Relaxed structures from a DFT study of the intrinsic stacking fault on (111) in a random zinc-blende InP0.25As0.75 alloy

They can include metastable forms and reference structures, such as a clean host or a free molecule. Learned potentials proposed many of the starting structures, and made any amorphous part.

The alloy (54 As, 72 In and 18 P atoms), relaxed in r2SCAN:
144
Lattice="12.8527 -7.4205 0 0 14.841 0 2.1421 1.2368 21.0082" pbc="T T T"
In 12.856 -2.458 0.444
In 4.278 -2.406 0.42
In 2.176 1.212 0.402
In 6.384 1.274 0.405
In 10.706 1.286 0.428
In 4.351 4.919 0.407
In 2.167 8.661 0.418
In 6.43 8.651 0.427
In 8.569 -2.444 0.454
In 8.571 4.867 0.461
In 12.802 4.912 0.475
In 10.71 8.646 0.48
As 2.117 1.216 3.04
As 4.306 4.942 3.043
P 8.599 4.931 3.042
P 12.822 4.954 3.047
As 8.568 -2.473 3.092
As 12.831 -2.474 3.083
As 6.436 1.245 3.059
As 10.704 1.261 3.073
As 6.449 8.64 3.061
P 10.703 8.617 3.051
As 2.143 8.675 3.052
As 4.275 12.38 3.064
In 12.792 -4.989 3.901
In 4.268 2.46 3.933
In 12.853 2.536 3.916
In 6.496 6.142 3.903
In 2.149 6.19 3.938
In 10.705 6.17 3.873
In 8.624 9.861 3.917
In 2.08 13.568 3.918
In 6.42 -1.233 4.013
In 10.697 -1.216 4.013
In 8.567 2.529 3.972
In 4.3 9.894 3.953
As 12.829 -4.937 6.549
As 6.45 6.163 6.549
As 10.702 6.162 6.531
P 6.451 -1.231 6.598
P 10.663 -1.219 6.594
P 8.567 2.449 6.554
As 4.306 2.457 6.57
As 12.837 2.464 6.561
As 2.123 6.2 6.584
As 4.292 9.916 6.603
As 8.577 9.929 6.564
As 2.159 13.587 6.569
In 12.78 -2.436 7.42
In 2.134 1.24 7.431
In 6.479 1.208 7.41
In 10.666 1.222 7.406
In 4.284 4.946 7.438
In 8.576 4.87 7.429
In 10.695 8.643 7.449
In 6.448 8.651 7.446
In 8.56 -2.427 7.478
In 12.852 4.938 7.459
In 2.134 8.679 7.508
In 4.351 12.41 7.494
P 8.537 -2.482 10.074
As 12.833 -2.451 10.066
As 2.158 1.221 10.075
As 6.442 1.195 10.062
As 10.724 1.226 10.062
As 8.572 4.94 10.074
As 12.877 4.928 10.102
As 4.281 4.973 10.08
P 2.133 8.688 10.089
As 6.414 8.694 10.093
As 10.693 8.671 10.091
P 4.314 12.361 10.078
In 12.864 -4.944 10.941
In 10.634 -1.266 10.923
In 4.306 2.478 10.939
In 2.132 6.257 10.924
In 4.226 9.926 10.919
In 2.212 13.567 10.934
In 6.428 -1.296 10.961
In 12.886 2.441 10.996
In 8.576 2.459 10.957
In 6.434 6.208 10.966
In 10.721 6.185 10.965
In 8.559 9.948 10.991
P 6.432 -1.263 13.538
As 12.837 -4.948 13.576
As 10.678 -1.243 13.561
As 4.31 2.464 13.578
As 8.587 2.462 13.589
P 12.863 2.471 13.578
As 2.135 6.213 13.564
As 6.441 6.212 13.607
As 10.706 6.188 13.598
As 4.269 9.916 13.569
P 8.553 9.905 13.573
As 2.174 13.572 13.577
In 10.654 -3.734 14.43
In 4.349 -0.041 14.429
In 8.503 -0.035 14.425
In 12.825 0.042 14.421
In 2.141 3.717 14.432
In 10.765 3.685 14.446
In 12.879 7.407 14.446
In 6.456 11.155 14.398
In 6.451 3.723 14.476
In 4.281 7.441 14.487
In 8.577 7.484 14.491
In 2.095 11.099 14.499
As 6.405 11.109 17.038
As 10.685 -3.741 17.069
As 4.294 -0.009 17.071
As 8.541 0 17.067
As 12.869 0.014 17.058
As 2.151 3.725 17.068
As 6.439 3.741 17.116
As 10.734 3.731 17.09
P 4.288 7.444 17.058
P 8.561 7.422 17.07
As 12.845 7.384 17.087
P 2.129 11.114 17.079
In 8.543 -2.482 17.949
In 12.837 -2.479 17.935
In 2.133 1.236 17.943
In 10.705 1.238 17.934
In 4.28 5.026 17.927
In 6.43 8.608 17.883
In 10.665 8.61 17.95
In 2.194 8.681 17.907
In 4.232 12.332 17.915
In 6.419 1.25 18.014
In 12.911 4.907 18.015
In 8.592 5.008 17.978
As 6.442 8.637 20.525
As 2.143 8.68 20.549
As 8.562 -2.456 20.581
As 12.847 -2.477 20.58
As 2.142 1.213 20.583
P 6.437 1.26 20.581
As 10.695 1.269 20.567
P 8.596 4.944 20.564
P 12.849 4.946 20.595
As 4.303 4.953 20.564
As 10.717 8.605 20.591
As 4.27 12.388 20.561

The alloy (54 As, 72 In and 18 P atoms), relaxed in r2SCAN:
144
Lattice="12.8527 -7.4205 0 0 14.841 0 -2.1421 1.2368 21.0077" pbc="T T T"
In 4.273 -2.402 0.414
In 2.174 1.21 0.404
In 6.381 1.277 0.405
In 10.703 1.289 0.422
In 4.35 4.918 0.404
In -0.001 4.959 0.438
In 2.159 8.663 0.427
In 6.426 8.65 0.421
In 8.564 -2.443 0.464
In 8.568 4.868 0.466
In 12.799 4.91 0.476
In 10.708 8.642 0.482
As 2.119 1.213 3.043
As 4.312 4.939 3.04
P 8.602 4.93 3.049
P -0.031 12.373 3.05
As 4.27 -2.455 3.057
As 8.57 -2.469 3.103
As 6.438 1.25 3.059
As 10.707 1.27 3.067
As -0.022 4.945 3.075
As 6.453 8.635 3.053
P 10.708 8.611 3.053
As 2.137 8.68 3.062
In -0.058 2.433 3.9
In 4.268 2.459 3.936
In 6.499 6.139 3.907
In 2.152 6.185 3.923
In 10.711 6.166 3.886
In 4.307 9.898 3.933
In 8.628 9.855 3.91
In -0.009 9.963 3.939
In 2.074 13.565 3.926
In 6.41 -1.227 4.008
In 10.707 -1.201 4.005
In 8.572 2.528 3.977
As -0.019 2.487 6.547
As 10.71 6.151 6.546
As 8.581 -4.924 6.553
P 6.433 -1.223 6.591
P 10.681 -1.196 6.585
P 8.572 2.445 6.56
As 4.304 2.454 6.574
As 2.126 6.193 6.565
As 6.455 6.156 6.556
As -0.032 9.896 6.59
As 4.302 9.924 6.577
As 2.15 13.583 6.581
In 8.567 -2.416 7.399
In 2.132 1.236 7.44
In 6.482 1.215 7.414
In 4.282 4.944 7.438
In 8.579 4.861 7.443
In -0.069 4.989 7.416
In 6.443 8.65 7.435
In 10.705 8.638 7.442
In 4.339 -2.438 7.502
In 10.655 1.227 7.465
In 2.145 8.678 7.452
In 0.004 12.365 7.521
As 8.56 -2.45 10.051
As 2.143 1.199 10.084
As 6.456 1.225 10.068
P 10.692 1.259 10.058
As 8.595 4.91 10.091
As -0.017 4.975 10.064
As 4.282 4.956 10.08
As 10.727 8.63 10.083
As 2.126 8.703 10.097
As 6.412 8.674 10.081
P 0.017 12.351 10.097
P 4.264 12.362 10.092
In 8.582 -4.941 10.934
In 6.366 -1.266 10.927
In 10.698 -1.16 10.927
In 0.009 2.486 10.949
In 4.295 2.464 10.937
In 10.771 6.137 10.946
In -0.074 9.914 10.919
In 8.612 2.434 11.009
In 2.135 6.213 10.959
In 6.444 6.186 10.955
In 4.28 9.946 10.993
In 2.139 13.54 10.959
P 2.146 13.575 13.537
As 6.398 -1.244 13.565
As 10.702 -1.205 13.567
As 0.02 2.468 13.585
As 4.304 2.462 13.574
P 8.582 2.47 13.588
As 2.151 6.213 13.602
As 6.424 6.187 13.59
As 10.737 6.15 13.586
As -0.021 9.911 13.569
P 4.27 9.903 13.574
As 8.552 9.895 13.57
In 10.704 -3.701 14.437
In 4.219 -0.034 14.418
In 8.542 0.041 14.43
In 6.48 3.686 14.441
In 8.592 7.411 14.447
In 6.37 11.106 14.431
In 2.169 11.151 14.394
In 0.064 14.801 14.426
In 2.17 3.723 14.47
In 10.665 3.678 14.508
In -0.004 7.439 14.493
In 4.292 7.48 14.485
As 2.125 11.109 17.036
As 10.722 -3.694 17.072
As 0.015 -0.01 17.07
As 4.262 0 17.061
As 8.59 0.013 17.065
As 2.161 3.741 17.11
As 6.454 3.731 17.086
P 10.701 3.693 17.084
P 0.007 7.443 17.062
P 4.279 7.421 17.067
As 8.565 7.386 17.087
As 6.404 11.099 17.07
In 8.553 -2.48 17.941
In 6.423 1.239 17.934
In 10.767 1.26 17.911
In 0.001 5.023 17.926
In 2.148 8.608 17.884
In 6.383 8.609 17.949
In 10.706 8.656 17.943
In -0.048 12.332 17.915
In 4.262 12.36 17.947
In 2.139 1.252 18.01
In 8.628 4.909 18.013
In 4.313 5.008 17.976
As 2.15 8.638 20.526
As 4.273 -2.454 20.581
As 8.555 -2.48 20.585
P 2.15 1.263 20.577
As 6.406 1.269 20.568
As 10.707 1.259 20.551
P 4.311 4.946 20.561
P 8.561 4.949 20.593
As 0.017 4.951 20.564
As 6.429 8.604 20.59
As 10.708 8.631 20.583
As -0.018 12.388 20.56

The alloy (54 As, 72 In and 18 P atoms), relaxed in r2SCAN:
144
Lattice="12.8527 -7.4205 0 0 14.841 0 0 -2.4735 21.0081" pbc="T T T"
In 4.276 -2.411 0.42
In 2.174 1.211 0.4
In 6.381 1.274 0.399
In 10.703 1.283 0.426
In 4.349 4.919 0.412
In 0.005 4.958 0.436
In 6.43 8.647 0.418
In 2.163 8.655 0.423
In 10.71 -6.196 0.487
In 8.569 -2.452 0.461
In 8.567 4.866 0.464
In 12.799 4.906 0.474
As 2.114 1.226 3.038
P 8.595 4.935 3.046
P 12.82 4.952 3.046
P 10.705 -6.22 3.059
As 4.274 -2.466 3.064
As 8.576 -2.478 3.1
As 12.839 -2.475 3.073
As 6.436 1.255 3.051
As 10.707 1.266 3.072
As 4.306 4.949 3.05
As 6.452 8.636 3.05
As 2.143 8.67 3.059
In 8.618 -4.99 3.929
In 12.791 -4.979 3.913
In 2.076 -1.265 3.903
In 4.267 2.465 3.931
In 6.495 6.146 3.914
In 10.705 6.171 3.873
In 4.308 9.882 3.948
In 0.003 9.955 3.925
In 6.421 -1.224 3.989
In 10.714 -1.214 3.999
In 8.569 2.532 3.972
In 2.145 6.186 3.955
As 2.155 -1.241 6.549
As 10.698 6.161 6.528
As 8.56 -4.931 6.578
As 12.828 -4.918 6.565
P 6.455 -1.216 6.567
P 10.69 -1.216 6.577
As 4.304 2.464 6.568
P 8.57 2.452 6.555
As 12.842 2.459 6.572
As 2.114 6.19 6.604
As 6.447 6.168 6.564
As 4.305 9.898 6.597
In 10.7 -6.199 7.446
In 4.352 -2.434 7.425
In 8.574 -2.416 7.406
In 2.133 1.247 7.432
In 6.477 1.217 7.401
In 10.663 1.215 7.407
In 8.572 4.871 7.435
In 0.003 12.364 7.444
In 12.775 -2.43 7.487
In 4.285 4.947 7.455
In 6.438 8.638 7.516
In 2.148 8.673 7.512
As 10.702 -6.175 10.086
As 4.3 -2.504 10.073
As 8.587 -2.478 10.062
P 12.829 -2.443 10.074
As 6.436 1.241 10.053
As 10.726 1.212 10.065
As 2.134 1.262 10.076
As 4.267 4.989 10.1
As 8.556 4.953 10.081
P 2.159 8.644 10.091
P 6.398 8.636 10.101
As 0.019 12.35 10.085
In 8.5 -4.976 10.916
In 12.844 -4.87 10.927
In 2.162 -1.227 10.95
In 6.439 -1.238 10.95
In 2.07 6.209 10.92
In 0.054 9.85 10.928
In 10.742 -1.262 11
In 4.293 2.497 10.954
In 8.583 2.47 10.964
In 6.422 6.223 11
In 10.722 6.175 10.953
In 4.281 9.834 10.953
P 4.287 9.868 13.533
As 8.537 -4.951 13.556
As 12.846 -4.916 13.566
As 2.166 -1.246 13.586
As 6.446 -1.245 13.583
P 10.721 -1.235 13.581
As 4.299 2.499 13.599
As 8.565 2.474 13.596
As 2.123 6.202 13.57
P 6.413 6.188 13.579
As 10.692 6.177 13.585
As 0.024 9.859 13.573
In 12.849 -7.412 14.434
In 6.36 -3.743 14.418
In 10.683 -3.666 14.42
In 8.623 -0.025 14.449
In 4.312 7.444 14.392
In 8.511 7.399 14.431
In 2.202 11.087 14.425
In 4.311 0.013 14.475
In 12.806 -0.031 14.503
In 2.142 3.728 14.488
In 10.735 3.693 14.453
In 6.435 3.768 14.492
As 4.265 7.403 17.034
As 6.401 -3.706 17.062
As 10.729 -3.693 17.058
As 0.011 0.02 17.07
As 4.301 0.033 17.114
As 8.593 0.024 17.093
P 12.841 -0.013 17.081
P 2.149 3.737 17.058
P 6.421 3.715 17.071
As 10.705 3.676 17.091
As 8.544 7.395 17.07
As 2.152 11.123 17.069
In 10.696 -6.186 17.936
In 8.564 -2.471 17.935
In 2.142 1.318 17.924
In 4.289 4.902 17.881
In 8.525 4.903 17.949
In 12.845 4.949 17.945
In 0.054 4.974 17.906
In 2.092 8.623 17.916
In 6.402 8.654 17.946
In 4.277 -2.459 18.012
In 10.769 1.199 18.017
In 6.451 1.302 17.98
As 12.851 -2.454 20.548
As 4.296 4.924 20.523
As 10.704 -6.192 20.58
P 4.291 -2.455 20.58
As 8.55 -2.448 20.57
As 2.163 1.24 20.561
P 6.451 1.234 20.564
P 10.702 1.233 20.596
As 8.576 4.893 20.591
As 12.85 4.919 20.586
As 2.126 8.671 20.562
As 6.418 8.672 20.579

The alloy (54 As, 72 In and 18 P atoms), relaxed in r2SCAN:
144
Lattice="12.8527 -7.4205 0 0 14.841 0 -2.1421 1.2368 21.008" pbc="T T T"
In 4.278 -2.405 0.415
In 2.178 1.205 0.406
In 6.383 1.273 0.4
In 10.709 1.289 0.429
In 4.35 4.915 0.409
In 0.005 4.957 0.436
In 2.167 8.66 0.43
In 6.429 8.652 0.432
In 8.572 -2.444 0.464
In 8.568 4.867 0.453
In 12.8 4.905 0.474
In 10.707 8.645 0.482
As 2.118 1.21 3.045
As 4.306 4.938 3.046
P 8.593 4.934 3.034
P -0.041 12.37 3.047
As 4.273 -2.453 3.058
As 8.579 -2.463 3.103
As 6.436 1.247 3.053
As 10.708 1.273 3.076
As -0.019 4.941 3.073
As 6.447 8.643 3.066
P 10.697 8.623 3.054
As 2.14 8.676 3.065
In 8.619 -4.973 3.92
In -0.059 2.43 3.896
In 4.27 2.455 3.933
In 6.494 6.142 3.9
In 2.147 6.182 3.929
In 10.697 6.174 3.863
In 4.299 9.904 3.944
In 0.001 9.959 3.937
In 2.068 13.558 3.912
In 6.42 -1.23 4.002
In 10.719 -1.203 4.004
In 8.564 2.535 3.959
As -0.018 2.475 6.536
P 8.567 2.451 6.531
As 6.447 6.159 6.541
As 10.699 6.161 6.511
As 8.569 -4.912 6.56
P 6.455 -1.225 6.577
P 10.695 -1.203 6.576
As 4.313 2.452 6.564
As 2.126 6.189 6.565
As -0.011 9.892 6.582
As 4.291 9.926 6.585
As 2.143 13.576 6.555
In 10.712 -3.637 7.413
In 4.327 -0.045 7.411
In 8.569 0.018 7.384
In 2.15 3.696 7.421
In 6.492 3.67 7.426
In 10.646 3.675 7.414
In 4.297 7.424 7.427
In 8.578 7.435 7.425
In -0.009 14.828 7.431
In 6.431 -3.645 7.475
In -0.051 7.401 7.466
In 2.13 11.122 7.533
As 8.579 0.006 10.044
P 0.008 7.438 10.048
As 10.705 -3.677 10.058
As 4.278 -0.045 10.059
As 2.135 3.727 10.064
As 6.447 3.699 10.075
As 10.717 3.683 10.064
As 8.562 7.438 10.066
As 4.27 7.458 10.072
P 2.154 11.109 10.115
P 6.4 11.139 10.062
As 0.007 14.815 10.075
In 8.516 -4.899 10.909
In 6.444 -1.285 10.92
In 10.769 -1.184 10.925
In -0.007 2.467 10.941
In 4.283 2.455 10.931
In 2.097 6.226 10.93
In 6.41 6.192 10.946
In 0.042 9.862 10.918
In 8.58 2.464 11.024
In 10.701 6.168 10.953
In 4.294 9.947 10.968
In 2.139 13.536 10.975
As 6.41 -1.244 13.565
As 10.717 -1.206 13.572
As 0.012 2.462 13.584
As 4.299 2.462 13.575
P 8.575 2.475 13.603
As 2.144 6.217 13.585
As 6.415 6.187 13.589
As 10.724 6.155 13.596
As -0.001 9.902 13.575
P 4.276 9.904 13.562
As 8.541 9.897 13.557
P 2.146 13.577 13.556
In 10.697 -3.704 14.433
In 4.226 -0.033 14.417
In 8.552 0.041 14.429
In 6.471 3.689 14.45
In 6.37 11.108 14.434
In 2.181 11.15 14.401
In 0.058 14.799 14.433
In 2.161 3.726 14.458
In 10.671 3.675 14.495
In 0.003 7.436 14.511
In 8.577 7.416 14.451
In 4.285 7.483 14.478
As 2.127 11.11 17.043
As 10.716 -3.696 17.069
As 4.264 0.002 17.062
As 8.592 0.015 17.065
As 2.156 3.743 17.1
As 6.448 3.734 17.092
P 10.704 3.693 17.076
P 0.008 7.443 17.076
P 4.273 7.423 17.061
As 8.556 7.391 17.09
As 6.4 11.102 17.072
As 0.008 14.832 17.076
In 8.552 -2.478 17.938
In 6.426 1.24 17.936
In 10.767 1.264 17.915
In -0.003 5.019 17.926
In 2.15 8.61 17.892
In 6.374 8.612 17.95
In 10.7 8.657 17.948
In -0.048 12.331 17.917
In 2.138 1.253 18.004
In 8.629 4.908 18.006
In 4.304 5.011 17.974
In 4.262 12.364 17.953
As 2.157 8.635 20.533
As 4.281 -2.456 20.586
As 8.562 -2.48 20.581
P 2.153 1.259 20.572
As 6.414 1.268 20.57
As 10.713 1.258 20.555
As 0.021 4.945 20.563
P 4.309 4.943 20.558
P 8.564 4.945 20.587
As 6.429 8.606 20.591
As 10.709 8.63 20.589
As -0.013 12.384 20.562

The alloy (54 As, 72 In and 18 P atoms), relaxed in r2SCAN:
144
Lattice="12.8527 -7.4205 0 0 14.841 0 0 -2.4735 21.0081" pbc="T T T"
In 4.277 -2.404 0.419
In 2.175 1.21 0.407
In 6.382 1.274 0.402
In 10.707 1.29 0.431
In 4.348 4.921 0.406
In 0.006 4.961 0.432
In 2.165 8.661 0.428
In 6.429 8.654 0.428
In 10.706 -6.19 0.481
In 8.571 -2.443 0.462
In 8.566 4.87 0.455
In 12.798 4.908 0.479
As 2.118 1.209 3.046
As 4.307 4.937 3.044
P 8.593 4.931 3.036
P 10.699 -6.219 3.053
As 4.275 -2.461 3.062
As 8.582 -2.47 3.101
As 12.84 -2.481 3.07
As 6.439 1.243 3.054
As 10.708 1.268 3.077
P 12.814 4.945 3.052
As 6.452 8.641 3.063
As 2.144 8.67 3.063
In 8.622 -4.977 3.926
In 12.793 -4.99 3.897
In 2.072 -1.284 3.912
In 4.271 2.454 3.927
In 6.494 6.141 3.897
In 2.149 6.18 3.938
In 10.697 6.174 3.863
In 4.304 9.895 3.945
In 0.003 9.952 3.934
In 6.424 -1.234 3.998
In 10.723 -1.209 3.998
In 8.565 2.532 3.965
As 12.829 -4.938 6.537
P 8.564 2.452 6.54
As 6.443 6.164 6.536
As 10.691 6.168 6.51
As 8.572 -4.913 6.569
As 2.145 -1.26 6.554
P 6.457 -1.225 6.571
P 10.697 -1.206 6.569
As 4.311 2.456 6.557
As 12.84 2.462 6.577
As 2.126 6.192 6.577
As 4.296 9.916 6.587
In 12.839 -7.428 7.42
In 10.71 -3.63 7.429
In 4.334 -0.038 7.405
In 8.576 0.01 7.381
In 2.149 3.694 7.421
In 6.484 3.679 7.422
In 10.652 3.679 7.405
In 8.567 7.434 7.437
In 6.432 -3.643 7.47
In 12.794 -0.026 7.476
In 4.301 7.418 7.45
In 2.13 11.117 7.511
As 8.592 -0.012 10.04
P 6.402 -3.696 10.055
As 10.703 -3.665 10.078
As 0.003 -0.019 10.061
As 4.29 -0.034 10.053
P 12.847 0.006 10.062
As 2.137 3.721 10.064
As 6.431 3.712 10.069
As 10.728 3.687 10.051
As 4.276 7.446 10.101
As 8.545 7.435 10.082
P 2.155 11.104 10.088
In 12.845 -4.951 10.942
In 8.511 -4.896 10.912
In 2.143 -1.306 10.923
In 6.448 -1.281 10.922
In 4.281 2.458 10.95
In 2.086 6.216 10.933
In 10.7 6.173 10.939
In 0.052 9.857 10.904
In 4.294 9.954 10.95
In 10.766 -1.184 10.997
In 8.571 2.463 10.955
In 6.412 6.18 11.014
P 4.294 9.891 13.538
As 8.536 -4.939 13.559
As 12.844 -4.931 13.585
As 2.159 -1.255 13.57
As 6.452 -1.249 13.568
P 10.726 -1.218 13.584
As 4.295 2.495 13.6
As 8.562 2.475 13.596
As 2.125 6.203 13.586
P 6.408 6.18 13.595
As 10.689 6.173 13.579
As 0.027 9.864 13.561
In 12.847 -7.428 14.442
In 6.365 -3.733 14.436
In 10.686 -3.656 14.414
In 8.621 -0.023 14.449
In 8.511 7.402 14.421
In 4.314 7.457 14.385
In 2.201 11.089 14.433
In 4.309 0.002 14.458
In 12.809 -0.02 14.508
In 2.14 3.723 14.493
In 10.735 3.69 14.451
In 6.431 3.76 14.501
As 4.267 7.406 17.031
As 6.404 -3.706 17.075
As 10.732 -3.69 17.054
As 0.011 0.009 17.076
As 4.299 0.026 17.1
As 8.591 0.021 17.092
P 12.843 -0.012 17.084
P 2.15 3.733 17.063
P 6.418 3.709 17.077
As 10.704 3.674 17.089
As 8.545 7.395 17.062
As 2.149 11.12 17.075
In 10.696 -6.185 17.93
In 8.57 -2.471 17.94
In 2.144 1.311 17.923
In 4.289 4.905 17.882
In 8.523 4.904 17.945
In 0.056 4.974 17.908
In 2.095 8.622 17.921
In 4.275 -2.459 18.012
In 10.768 1.197 18.016
In 6.447 1.294 17.978
In 12.843 4.943 17.954
In 6.404 8.651 17.95
As 4.297 4.931 20.526
As 0 4.973 20.549
As 10.703 -6.185 20.575
P 4.291 -2.448 20.579
As 8.554 -2.44 20.573
As 2.163 1.239 20.56
P 6.449 1.235 20.562
P 10.703 1.238 20.594
As 8.572 4.899 20.588
As 12.848 4.922 20.593
As 2.126 8.677 20.566
As 6.42 8.678 20.583

The alloy (54 As, 72 In and 18 P atoms), relaxed in r2SCAN:
144
Lattice="12.8527 -7.4205 0 0 14.841 0 2.1421 1.2368 21.0082" pbc="T T T"
In 12.854 -2.463 0.434
In 4.274 -2.407 0.414
In 2.173 1.207 0.404
In 6.38 1.273 0.403
In 10.705 1.286 0.43
In 4.347 4.915 0.41
In 2.165 8.66 0.432
In 6.425 8.651 0.427
In 8.571 -2.444 0.464
In 8.566 4.866 0.451
In 12.796 4.907 0.477
In 10.704 8.646 0.481
As 2.119 1.212 3.043
As 4.31 4.939 3.048
P 8.597 4.932 3.032
As 8.587 -2.463 3.103
As 12.838 -2.479 3.071
As 6.441 1.247 3.057
As 10.71 1.269 3.076
P 12.816 4.951 3.05
As 6.451 8.644 3.061
P 10.7 8.623 3.053
As 2.151 8.677 3.068
As 4.276 12.386 3.057
In 12.795 -4.988 3.896
In 4.272 2.454 3.93
In 12.856 2.535 3.926
In 6.5 6.144 3.896
In 2.148 6.182 3.932
In 10.698 6.175 3.863
In 8.621 9.869 3.917
In 2.074 13.561 3.913
In 6.423 -1.233 3.996
In 10.726 -1.205 4.011
In 8.57 2.535 3.966
In 4.309 9.906 3.952
As 12.828 -4.941 6.537
P 8.569 2.453 6.54
As 6.451 6.164 6.534
As 10.69 6.164 6.512
P 6.454 -1.232 6.57
P 10.697 -1.206 6.584
As 4.309 2.448 6.561
As 12.836 2.465 6.568
As 2.12 6.189 6.57
As 4.299 9.929 6.595
As 8.564 9.93 6.557
As 2.145 13.58 6.555
In 10.702 -3.642 7.424
In 4.336 -0.047 7.415
In 8.564 0.009 7.376
In 2.148 3.692 7.421
In 6.485 3.676 7.413
In 10.656 3.678 7.417
In 4.298 7.419 7.42
In 8.574 7.444 7.435
In 12.839 7.41 7.419
In 12.799 -0.013 7.481
In 2.12 11.116 7.51
In 6.442 11.2 7.495
As 8.568 -0.012 10.032
As 10.69 -3.687 10.072
As 4.292 -0.049 10.066
P 12.856 0.028 10.069
As 2.133 3.72 10.064
As 6.435 3.711 10.058
As 10.737 3.69 10.068
As 12.856 7.394 10.059
As 4.275 7.452 10.061
As 8.556 7.453 10.079
P 2.14 11.101 10.087
P 6.419 11.146 10.088
In 12.84 -4.959 10.934
In 10.759 -1.189 10.922
In 4.286 2.453 10.934
In 8.576 2.462 10.949
In 2.101 6.223 10.915
In 4.286 9.952 10.917
In 2.138 13.526 10.929
In 6.446 -1.283 10.977
In 12.906 2.449 10.969
In 6.413 6.194 10.959
In 10.696 6.181 10.951
In 8.515 9.937 10.988
As 12.83 -4.957 13.575
P 6.439 -1.26 13.557
As 10.697 -1.227 13.566
As 4.301 2.46 13.579
As 8.587 2.463 13.588
P 12.869 2.475 13.564
As 2.13 6.209 13.565
As 6.435 6.207 13.606
As 10.699 6.186 13.593
As 4.281 9.919 13.575
P 8.545 9.901 13.576
As 2.16 13.569 13.579
In 10.652 -3.729 14.414
In 4.343 -0.045 14.426
In 8.513 -0.03 14.429
In 12.837 0.053 14.434
In 2.133 3.713 14.434
In 10.77 3.684 14.439
In 6.46 11.158 14.415
In 6.447 3.718 14.472
In 4.278 7.439 14.484
In 12.869 7.403 14.455
In 8.572 7.48 14.492
In 2.098 11.098 14.496
As 10.685 -3.736 17.057
As 4.292 -0.011 17.07
As 8.549 0.003 17.071
As 12.878 0.021 17.069
As 2.151 3.725 17.07
As 6.44 3.74 17.111
As 10.738 3.732 17.084
P 4.29 7.445 17.057
P 8.56 7.422 17.071
As 12.844 7.386 17.093
P 2.133 11.114 17.076
As 6.41 11.112 17.053
In 12.836 -2.477 17.931
In 2.133 1.236 17.947
In 10.71 1.242 17.939
In 4.282 5.025 17.924
In 6.429 8.607 17.887
In 10.663 8.616 17.946
In 2.202 8.686 17.915
In 4.232 12.332 17.918
In 8.55 -2.478 17.955
In 6.419 1.249 18.009
In 12.913 4.906 18.012
In 8.593 5.007 17.974
As 6.436 8.634 20.53
As 8.562 -2.455 20.587
As 12.842 -2.48 20.575
As 2.136 1.209 20.588
P 6.432 1.259 20.577
As 10.693 1.268 20.572
As 4.301 4.947 20.561
P 8.59 4.941 20.559
P 12.845 4.943 20.591
As 10.71 8.607 20.589
As 2.143 8.68 20.555
As 4.265 12.384 20.564
